Relaxed structures from a DFT study of MoOCl4 adsorbed on Mo(110) precovered with 7.1 CH3 per nm²

They can include metastable forms and reference structures, such as a clean host or a free molecule. Learned potentials proposed many of the starting structures, and made any amorphous part.

A slab (C8Cl4H24Mo65O), relaxed in rev-vdW-DF2 with the first 32 atoms held:
102
Lattice="10.9074 0 0 -3.6358 10.2836 0 0 0 27.5" pbc="T T F"
Mo 0 0 6
Mo 2.727 0 6
Mo 5.454 0 6
Mo 8.181 0 6
Mo -0.909 2.571 6
Mo 1.818 2.571 6
Mo 4.545 2.571 6
Mo 7.272 2.571 6
Mo -1.818 5.142 6
Mo 0.909 5.142 6
Mo 3.636 5.142 6
Mo 6.363 5.142 6
Mo -2.727 7.713 6
Mo 0 7.713 6
Mo 2.727 7.713 6
Mo 5.454 7.713 6
Mo 0.909 1.285 8.226
Mo 3.636 1.285 8.226
Mo 6.363 1.285 8.226
Mo 9.089 1.285 8.226
Mo 0 3.856 8.226
Mo 2.727 3.856 8.226
Mo 5.454 3.856 8.226
Mo 8.181 3.856 8.226
Mo -0.909 6.427 8.226
Mo 1.818 6.427 8.226
Mo 4.545 6.427 8.226
Mo 7.272 6.427 8.226
Mo -1.818 8.998 8.226
Mo 0.909 8.998 8.226
Mo 3.636 8.998 8.226
Mo 6.363 8.998 8.226
Mo 8.159 0.012 10.419
Mo 7.28 2.563 10.437
Mo 9.993 2.57 10.433
Mo 0.921 5.139 10.441
Mo -0.015 7.701 10.419
Mo 2.724 7.714 10.421
Mo 0.012 0.004 10.451
Mo 1.819 2.598 10.475
Mo 4.542 2.564 10.513
Mo 3.649 5.141 10.477
Mo 6.376 5.137 10.505
Mo 9.073 5.109 10.491
Mo 5.464 7.716 10.465
Mo 8.175 7.702 10.467
Mo -0.901 10.269 10.484
Mo 1.824 10.274 10.463
Mo 1.816 6.352 12.534
Mo -0.892 6.553 12.539
Mo 0.917 1.2 12.587
Mo 9.11 1.288 12.598
Mo 5.511 3.926 12.597
Mo 6.318 8.987 12.563
Mo 6.459 1.336 12.737
Mo 3.642 1.382 12.668
Mo 0.021 3.798 12.665
Mo 4.527 6.356 12.715
Mo 7.299 6.494 12.73
Mo 3.624 8.95 12.663
Mo -1.774 9.05 12.714
Mo 0.899 8.977 12.668
Mo 2.642 3.772 12.751
Mo 8.256 3.918 12.776
O 4.938 0.294 13.847
C 9.557 2.703 14.376
C 1.37 4.973 14.415
C -0.585 7.97 14.417
C 1.369 0.128 14.595
H 9.521 1.575 14.573
C 4.983 5.121 14.584
C 8.135 5.185 14.64
H 1.461 6.082 14.605
H -0.563 6.856 14.603
C 6.736 7.94 14.553
H 6.256 8.967 14.627
H 0.903 1.146 14.705
C 3.137 2.562 14.689
H 5.378 4.082 14.693
H -0.334 2.959 14.762
H 0.343 4.765 14.788
H 7.77 6.216 14.814
H 0.43 8.302 14.765
H 3.633 1.606 14.941
Cl 3.553 7.63 14.853
Mo 3.129 10.086 14.916
H 4.028 5.102 15.12
H -1.768 5.203 15.089
H 6.022 7.365 15.148
H 7.652 8.039 15.148
H 2.31 0.202 15.152
Cl 6.483 2.153 15.229
H 2.163 2.512 15.189
H 8.866 3.053 15.155
H 3.757 3.283 15.226
H 2.035 4.544 15.175
H 5.681 5.7 15.195
H -1.236 8.331 15.227
H -2.956 9.792 15.173
H 7.485 4.577 15.288
Cl 4.968 10.191 16.357
Cl 1.536 9.533 16.594

A slab (C8Cl4H24Mo65O), relaxed in rev-vdW-DF2 with the first 32 atoms held:
102
Lattice="10.9074 0 0 -3.6358 10.2836 0 0 0 27.5" pbc="T T F"
Mo 0 0 6
Mo 2.727 0 6
Mo 5.454 0 6
Mo 8.181 0 6
Mo -0.909 2.571 6
Mo 1.818 2.571 6
Mo 4.545 2.571 6
Mo 7.272 2.571 6
Mo -1.818 5.142 6
Mo 0.909 5.142 6
Mo 3.636 5.142 6
Mo 6.363 5.142 6
Mo -2.727 7.713 6
Mo 0 7.713 6
Mo 2.727 7.713 6
Mo 5.454 7.713 6
Mo 0.909 1.285 8.226
Mo 3.636 1.285 8.226
Mo 6.363 1.285 8.226
Mo 9.089 1.285 8.226
Mo 0 3.856 8.226
Mo 2.727 3.856 8.226
Mo 5.454 3.856 8.226
Mo 8.181 3.856 8.226
Mo -0.909 6.427 8.226
Mo 1.818 6.427 8.226
Mo 4.545 6.427 8.226
Mo 7.272 6.427 8.226
Mo -1.818 8.998 8.226
Mo 0.909 8.998 8.226
Mo 3.636 8.998 8.226
Mo 6.363 8.998 8.226
Mo 8.168 0.022 10.422
Mo -0.899 2.564 10.432
Mo 7.271 2.562 10.409
Mo 9.083 5.128 10.432
Mo -0.009 7.701 10.417
Mo 2.729 7.71 10.42
Mo 0.025 0.004 10.496
Mo 1.814 2.578 10.517
Mo 4.539 2.558 10.503
Mo 0.906 5.139 10.452
Mo 3.638 5.144 10.469
Mo 6.353 5.145 10.464
Mo 5.461 7.721 10.468
Mo 8.181 7.695 10.496
Mo -0.907 10.269 10.517
Mo 1.831 10.27 10.456
Mo 8.204 3.936 12.511
Mo 1.791 6.344 12.516
Mo 9.124 1.303 12.617
Mo 5.499 3.957 12.59
Mo 6.314 9.006 12.595
Mo 0.857 1.246 12.722
Mo 3.68 1.388 12.669
Mo 6.496 1.36 12.713
Mo 0.094 3.795 12.702
Mo 4.544 6.364 12.708
Mo -0.985 6.459 12.675
Mo 7.295 6.545 12.717
Mo 3.651 8.943 12.651
Mo -1.726 9.033 12.742
Mo 0.918 8.954 12.656
Mo 2.709 3.771 12.754
O 5.005 0.286 13.816
C -0.577 2.191 14.404
C 1.489 4.986 14.433
C 8.492 5.316 14.401
C -0.454 7.923 14.429
C 1.705 0.043 14.6
H 9.275 1.81 14.604
H -0.695 3.281 14.649
H 8.276 4.221 14.597
C 5.147 5.167 14.594
H 1.583 6.092 14.617
H -0.231 6.845 14.629
C 6.894 7.953 14.561
H 1.498 1.122 14.726
C 3.281 2.616 14.698
H 5.577 4.142 14.703
H 6.518 9.014 14.672
H 0.512 8.398 14.759
H 3.769 1.654 14.938
H 0.527 4.728 14.919
Cl 3.657 7.647 14.856
Mo 3.235 10.112 14.887
H -1.49 5.497 14.972
H 7.714 5.822 14.994
H 2.248 4.573 15.109
H 7.849 7.966 15.099
H -0.933 10.257 15.054
Cl 6.618 2.191 15.199
H 2.327 2.589 15.241
H 3.931 3.329 15.208
H 4.217 5.139 15.176
H 5.851 5.77 15.173
H 6.163 7.424 15.179
H -1.14 8.191 15.244
H -0.062 1.786 15.286
H -2.653 9.84 15.269
Cl 5.056 10.177 16.359
Cl 1.642 9.58 16.579

A slab (C8Cl4H24Mo65O), relaxed in rev-vdW-DF2 with the first 32 atoms held:
102
Lattice="10.9074 0 0 -3.6358 10.2836 0 0 0 27.5" pbc="T T F"
Mo 0 0 6
Mo 2.727 0 6
Mo 5.454 0 6
Mo 8.181 0 6
Mo -0.909 2.571 6
Mo 1.818 2.571 6
Mo 4.545 2.571 6
Mo 7.272 2.571 6
Mo -1.818 5.142 6
Mo 0.909 5.142 6
Mo 3.636 5.142 6
Mo 6.363 5.142 6
Mo -2.727 7.713 6
Mo 0 7.713 6
Mo 2.727 7.713 6
Mo 5.454 7.713 6
Mo 0.909 1.285 8.226
Mo 3.636 1.285 8.226
Mo 6.363 1.285 8.226
Mo 9.089 1.285 8.226
Mo 0 3.856 8.226
Mo 2.727 3.856 8.226
Mo 5.454 3.856 8.226
Mo 8.181 3.856 8.226
Mo -0.909 6.427 8.226
Mo 1.818 6.427 8.226
Mo 4.545 6.427 8.226
Mo 7.272 6.427 8.226
Mo -1.818 8.998 8.226
Mo 0.909 8.998 8.226
Mo 3.636 8.998 8.226
Mo 6.363 8.998 8.226
Mo 2.743 0.011 10.444
Mo 1.804 2.557 10.447
Mo 0.896 5.128 10.405
Mo 3.645 5.12 10.428
Mo 2.727 7.704 10.418
Mo 4.542 10.28 10.448
Mo 7.273 10.268 10.441
Mo 5.466 0.021 10.538
Mo 4.564 2.56 10.518
Mo 7.268 2.579 10.518
Mo 9.983 2.568 10.451
Mo -1.796 5.135 10.501
Mo 6.364 5.096 10.467
Mo -2.722 7.71 10.453
Mo 0.014 7.739 10.463
Mo 5.432 7.725 10.463
Mo 9.156 1.371 12.54
Mo 1.868 6.446 12.486
Mo 7.22 6.463 12.54
Mo 0.996 1.311 12.577
Mo 2.762 3.933 12.589
Mo 4.621 6.51 12.601
Mo -1.797 8.989 12.617
Mo 3.623 1.267 12.724
Mo 0.094 3.921 12.735
Mo 5.44 3.866 12.691
Mo -0.913 6.332 12.713
Mo 0.9 8.891 12.679
Mo 3.654 9.063 12.704
Mo 6.459 9.1 12.71
Mo 6.302 1.166 12.796
Mo 8.12 3.805 12.87
O 8.496 5.681 13.934
C 2.327 7.8 14.333
C 9.653 2.737 14.365
C 7.365 0.054 14.625
C 1.971 1.455 14.607
H -0.196 2.985 14.643
C 3.645 4.334 14.615
H 2.171 6.714 14.579
Mo 8.019 7.616 14.644
H 0.881 1.199 14.694
C 4.795 1.218 14.674
H 9.594 1.659 14.663
C 6.825 3.663 14.712
H 2.522 4.236 14.652
C 0.074 5.294 14.651
H -0.008 6.401 14.748
H 3.359 7.957 14.708
H 4.545 9.578 14.685
H 5.723 3.737 14.826
Cl 5.735 6.68 14.905
Cl -0.716 8.735 14.913
H 7.881 0.936 15.024
H 5.792 1.572 14.961
H 3.843 5.333 15.014
H 4.148 1.974 15.118
H 2.093 2.424 15.099
H 9.075 3.285 15.126
H 1.047 5.095 15.121
H 1.69 8.33 15.061
H 4.642 0.278 15.22
H 2.414 0.687 15.243
H 7.091 2.751 15.261
H 7.192 4.524 15.289
H -0.712 4.928 15.324
Cl 6.795 9.588 15.291
H 3.983 3.624 15.38
H 2.974 10.042 15.363
Cl 8.362 6.847 16.902

A slab (C8Cl4H24Mo65O), relaxed in rev-vdW-DF2 with the first 32 atoms held:
102
Lattice="10.9074 0 0 -3.6358 10.2836 0 0 0 27.5" pbc="T T F"
Mo 0 0 6
Mo 2.727 0 6
Mo 5.454 0 6
Mo 8.181 0 6
Mo -0.909 2.571 6
Mo 1.818 2.571 6
Mo 4.545 2.571 6
Mo 7.272 2.571 6
Mo -1.818 5.142 6
Mo 0.909 5.142 6
Mo 3.636 5.142 6
Mo 6.363 5.142 6
Mo -2.727 7.713 6
Mo 0 7.713 6
Mo 2.727 7.713 6
Mo 5.454 7.713 6
Mo 0.909 1.285 8.226
Mo 3.636 1.285 8.226
Mo 6.363 1.285 8.226
Mo 9.089 1.285 8.226
Mo 0 3.856 8.226
Mo 2.727 3.856 8.226
Mo 5.454 3.856 8.226
Mo 8.181 3.856 8.226
Mo -0.909 6.427 8.226
Mo 1.818 6.427 8.226
Mo 4.545 6.427 8.226
Mo 7.272 6.427 8.226
Mo -1.818 8.998 8.226
Mo 0.909 8.998 8.226
Mo 3.636 8.998 8.226
Mo 6.363 8.998 8.226
Mo 8.159 0.011 10.419
Mo 7.28 2.562 10.437
Mo 9.993 2.57 10.434
Mo 0.921 5.139 10.441
Mo -0.015 7.701 10.419
Mo 2.724 7.714 10.421
Mo 0.012 0.004 10.451
Mo 1.819 2.598 10.475
Mo 4.542 2.564 10.513
Mo 3.649 5.141 10.477
Mo 6.376 5.137 10.505
Mo 9.073 5.109 10.491
Mo 5.463 7.716 10.465
Mo 8.175 7.702 10.468
Mo -0.901 10.269 10.484
Mo 1.824 10.274 10.462
Mo 1.816 6.351 12.534
Mo -0.891 6.554 12.539
Mo 0.916 1.2 12.587
Mo 9.11 1.287 12.599
Mo 5.511 3.926 12.597
Mo 6.318 8.987 12.563
Mo 6.46 1.337 12.736
Mo 3.642 1.382 12.667
Mo 0.021 3.796 12.664
Mo 4.527 6.355 12.716
Mo 7.298 6.495 12.73
Mo 3.624 8.948 12.663
Mo 0.9 8.977 12.668
Mo -1.774 9.051 12.714
Mo 2.642 3.772 12.752
Mo 8.255 3.918 12.777
O 4.94 0.295 13.846
C 9.556 2.702 14.376
C 1.371 4.974 14.415
C -0.585 7.973 14.417
C 1.368 0.129 14.596
H 9.521 1.574 14.574
C 4.987 5.121 14.585
C 8.141 5.188 14.639
H 1.458 6.083 14.604
H -0.561 6.859 14.603
C 6.735 7.94 14.553
H 6.254 8.967 14.626
H 0.903 1.147 14.707
C 3.138 2.563 14.689
H 5.379 4.08 14.694
H -0.337 2.96 14.763
H 0.346 4.762 14.791
H 7.78 6.221 14.813
H 0.429 8.307 14.764
H 3.632 1.606 14.94
Cl 3.553 7.629 14.853
Mo 3.131 10.087 14.914
H 4.031 5.103 15.122
H -1.762 5.205 15.087
H 6.02 7.366 15.148
H 2.309 0.202 15.153
Cl 6.484 2.154 15.229
H 2.164 2.513 15.19
H 8.862 3.051 15.153
H 3.759 3.282 15.227
H 2.039 4.548 15.174
H 5.686 5.698 15.196
H 7.65 8.04 15.15
H -1.236 8.332 15.227
H -2.957 9.793 15.173
H 7.491 4.582 15.289
Cl 4.969 10.191 16.358
Cl 1.537 9.534 16.592

A slab (C8Cl4H24Mo65O), relaxed in rev-vdW-DF2 with the first 32 atoms held:
102
Lattice="10.9074 0 0 -3.6358 10.2836 0 0 0 27.5" pbc="T T F"
Mo 0 0 6
Mo 2.727 0 6
Mo 5.454 0 6
Mo 8.181 0 6
Mo -0.909 2.571 6
Mo 1.818 2.571 6
Mo 4.545 2.571 6
Mo 7.272 2.571 6
Mo -1.818 5.142 6
Mo 0.909 5.142 6
Mo 3.636 5.142 6
Mo 6.363 5.142 6
Mo -2.727 7.713 6
Mo 0 7.713 6
Mo 2.727 7.713 6
Mo 5.454 7.713 6
Mo 0.909 1.285 8.226
Mo 3.636 1.285 8.226
Mo 6.363 1.285 8.226
Mo 9.089 1.285 8.226
Mo 0 3.856 8.226
Mo 2.727 3.856 8.226
Mo 5.454 3.856 8.226
Mo 8.181 3.856 8.226
Mo -0.909 6.427 8.226
Mo 1.818 6.427 8.226
Mo 4.545 6.427 8.226
Mo 7.272 6.427 8.226
Mo -1.818 8.998 8.226
Mo 0.909 8.998 8.226
Mo 3.636 8.998 8.226
Mo 6.363 8.998 8.226
Mo 8.192 0.018 10.421
Mo 10.896 -0.001 10.449
Mo 1.822 2.545 10.42
Mo -0.913 2.6 10.438
Mo 3.623 5.13 10.447
Mo -2.717 7.699 10.445
Mo 4.551 2.544 10.456
Mo 7.296 2.571 10.468
Mo 6.358 5.124 10.45
Mo 9.081 5.146 10.474
Mo 0.918 5.169 10.473
Mo 0.021 7.718 10.496
Mo 2.74 7.714 10.481
Mo 5.419 7.745 10.451
Mo -0.89 10.276 10.465
Mo 1.827 10.275 10.51
Mo -0.005 3.733 12.542
Mo 0.978 1.304 12.598
Mo 6.321 1.261 12.617
Mo 2.775 3.83 12.592
Mo 5.515 3.856 12.558
Mo 7.177 6.482 12.58
Mo 6.451 9.058 12.585
Mo 9.058 1.332 12.668
Mo 3.655 1.352 12.72
Mo 1.765 6.307 12.739
Mo -0.895 6.378 12.711
Mo 4.523 6.401 12.666
Mo 0.965 8.901 12.733
Mo -1.838 9.014 12.653
Mo 3.594 9.044 12.739
Mo 8.136 3.834 12.859
O 8.492 5.716 13.903
C 5.231 9.994 14.247
C 3.141 5.34 14.399
C 9.607 3.023 14.461
H 6.21 9.448 14.53
C 4.994 1.245 14.593
C 2.079 1.731 14.56
H -0.221 3.342 14.579
C 6.685 3.759 14.647
C 0.436 5.934 14.603
H 4.472 9.242 14.582
H 6.113 1.171 14.717
H 1.051 1.253 14.693
H 5.564 3.843 14.698
H 3.01 4.248 14.655
H 4.205 5.488 14.661
Mo 8.16 7.655 14.747
C 2.536 8.658 14.724
Cl -0.665 8.95 14.846
H 9.627 2.017 14.916
H -0.632 5.954 14.903
Cl 5.862 6.861 14.943
H 1.497 8.348 14.914
H 1.985 2.726 15.021
H 0.765 4.959 14.986
H 8.822 0.407 15.101
H 3.122 7.817 15.122
H 4.638 0.377 15.157
H 2.661 1.11 15.248
H 4.713 2.145 15.156
H 6.915 2.851 15.216
H 9.091 3.665 15.196
H 7.038 4.623 15.22
H 2.608 5.836 15.217
H 0.839 6.707 15.274
H 2.692 9.52 15.388
Cl 7.581 9.373 16.329
Cl -2.096 6.396 16.731

A slab (C8Cl4H24Mo65O, net moment 0.9 μB), relaxed in rev-vdW-DF2 with the first 32 atoms held:
102
Lattice="10.9074 0 0 -3.6358 10.2836 0 0 0 27.5" pbc="T T F"
Mo 0 0 6
Mo 2.727 0 6
Mo 5.454 0 6
Mo 8.181 0 6
Mo -0.909 2.571 6
Mo 1.818 2.571 6
Mo 4.545 2.571 6
Mo 7.272 2.571 6
Mo -1.818 5.142 6
Mo 0.909 5.142 6
Mo 3.636 5.142 6
Mo 6.363 5.142 6
Mo -2.727 7.713 6
Mo 0 7.713 6
Mo 2.727 7.713 6
Mo 5.454 7.713 6
Mo 0.909 1.285 8.226
Mo 3.636 1.285 8.226
Mo 6.363 1.285 8.226
Mo 9.089 1.285 8.226
Mo 0 3.856 8.226
Mo 2.727 3.856 8.226
Mo 5.454 3.856 8.226
Mo 8.181 3.856 8.226
Mo -0.909 6.427 8.226
Mo 1.818 6.427 8.226
Mo 4.545 6.427 8.226
Mo 7.272 6.427 8.226
Mo -1.818 8.998 8.226
Mo 0.909 8.998 8.226
Mo 3.636 8.998 8.226
Mo 6.363 8.998 8.226
Mo 2.712 0.018 10.442
Mo 8.188 0.004 10.443
Mo -0.902 2.578 10.444
Mo -2.69 7.71 10.45
Mo 7.259 10.274 10.447
Mo 5.439 0.015 10.485
Mo 1.832 2.538 10.457
Mo 4.552 2.576 10.476
Mo 7.254 2.566 10.457
Mo 0.899 5.146 10.482
Mo 3.622 5.146 10.496
Mo 6.369 5.149 10.453
Mo 9.093 5.13 10.455
Mo 0.014 7.701 10.492
Mo 2.707 7.73 10.452
Mo 5.439 7.716 10.464
Mo 9.06 1.243 12.598
Mo 0.928 1.298 12.621
Mo 6.362 1.338 12.586
Mo -0.007 3.823 12.582
Mo 2.71 3.935 12.624
Mo 8.227 3.856 12.615
Mo 4.558 6.441 12.606
Mo 7.199 6.398 12.599
Mo -1.862 8.928 12.615
Mo 6.367 8.975 12.575
Mo 0.892 9.073 12.56
Mo 5.502 3.853 12.706
Mo -0.959 6.435 12.746
Mo 3.607 8.982 12.693
Mo 3.557 1.311 12.79
Mo 1.853 6.407 12.8
C 5.271 9.91 14.301
C 5.303 2.062 14.41
C -1.2 4.461 14.385
C 5.774 5.788 14.41
C 1.967 8.298 14.381
C 2.131 1.327 14.645
C -1.49 7.698 14.618
H 9.049 0.695 14.666
H 1 1.206 14.725
H 8.721 4.024 14.734
H 2.825 4.088 14.725
C 2.357 5.117 14.667
H 6.766 6.226 14.727
H -1.856 8.766 14.715
H 1.138 8.983 14.73
H 4.403 1.525 14.806
H 6.162 1.475 14.838
H 1.658 7.295 14.777
H 6.106 9.353 14.808
H 4.347 9.588 14.827
H -0.451 3.778 14.859
H 5.746 4.811 14.934
H -1.117 5.421 14.927
H 5.313 2.998 15
H 5.05 6.44 14.952
H 2.811 8.562 15.047
H 2.488 0.461 15.226
H -2.269 7.17 15.19
H -0.569 7.69 15.225
H 2.307 2.229 15.25
H 1.427 5.027 15.252
H 3.071 5.712 15.256
Cl 9.585 1.884 16.917
Cl 6.735 0.378 17.079
Cl 4.594 7.837 17.127
Cl 7.455 9.32 17.063
Mo 5.296 10.03 17.699
O 5.324 10.103 19.356

A slab (C8H24Mo64), relaxed in rev-vdW-DF2 with the first 32 atoms held:
96
Lattice="10.9074 0 0 -3.6358 10.2836 0 0 0 27.5" pbc="T T F"
Mo 0 0 6
Mo 2.727 0 6
Mo 5.454 0 6
Mo 8.181 0 6
Mo -0.909 2.571 6
Mo 1.818 2.571 6
Mo 4.545 2.571 6
Mo 7.272 2.571 6
Mo -1.818 5.142 6
Mo 0.909 5.142 6
Mo 3.636 5.142 6
Mo 6.363 5.142 6
Mo -2.727 7.713 6
Mo 0 7.713 6
Mo 2.727 7.713 6
Mo 5.454 7.713 6
Mo 0.909 1.285 8.226
Mo 3.636 1.285 8.226
Mo 6.363 1.285 8.226
Mo 9.089 1.285 8.226
Mo 0 3.856 8.226
Mo 2.727 3.856 8.226
Mo 5.454 3.856 8.226
Mo 8.181 3.856 8.226
Mo -0.909 6.427 8.226
Mo 1.818 6.427 8.226
Mo 4.545 6.427 8.226
Mo 7.272 6.427 8.226
Mo -1.818 8.998 8.226
Mo 0.909 8.998 8.226
Mo 3.636 8.998 8.226
Mo 6.363 8.998 8.226
Mo 0.018 0.019 10.438
Mo 5.446 -0.001 10.412
Mo 8.171 0.007 10.448
Mo 7.259 2.564 10.444
Mo 0.919 5.135 10.447
Mo 5.466 7.72 10.45
Mo 1.824 2.577 10.481
Mo 4.535 2.561 10.467
Mo 9.974 2.576 10.452
Mo 3.635 5.144 10.464
Mo 9.073 5.133 10.466
Mo 6.366 5.154 10.526
Mo -0.004 7.714 10.456
Mo 2.746 7.722 10.461
Mo 8.179 7.71 10.47
Mo -0.91 10.275 10.489
Mo -0.896 6.539 12.541
Mo 3.517 8.998 12.545
Mo 6.297 8.973 12.531
Mo 0.805 1.223 12.628
Mo 3.726 1.292 12.625
Mo 6.382 1.339 12.628
Mo 9.072 1.277 12.586
Mo 0.039 3.876 12.613
Mo 5.47 3.888 12.606
Mo 1.91 6.323 12.618
Mo 0.873 8.987 12.641
Mo 2.679 3.76 12.721
Mo 7.268 6.438 12.709
Mo -1.814 9.059 12.732
Mo 8.219 3.923 12.755
Mo 4.551 6.343 12.815
C 7.885 1.876 14.429
C 1.386 4.785 14.396
C 5.818 7.702 14.374
C -0.493 8.052 14.396
H 5.793 8.832 14.539
C 3.112 2.306 14.601
C 4.89 4.978 14.644
H 1.423 5.896 14.639
H -0.46 6.936 14.591
C -2.589 10.221 14.616
H 0.431 0.883 14.717
H 3.622 1.299 14.725
H 6.881 1.456 14.741
H 5.315 3.922 14.677
H 0.323 4.473 14.654
C 8.13 5.202 14.664
H 4.764 7.434 14.685
H 0.558 8.396 14.672
H 8.086 6.315 14.777
H 8.629 1.222 14.944
H 7.946 2.86 14.926
H 2.143 2.187 15.101
H 9.136 4.98 15.06
H -3.236 9.474 15.098
H 3.738 2.96 15.216
H 1.977 4.342 15.21
H 3.928 4.901 15.166
H 6.442 7.32 15.199
H -1.107 8.426 15.227
H 1.926 0.091 15.256
H 5.582 5.516 15.302
H 7.387 4.795 15.367
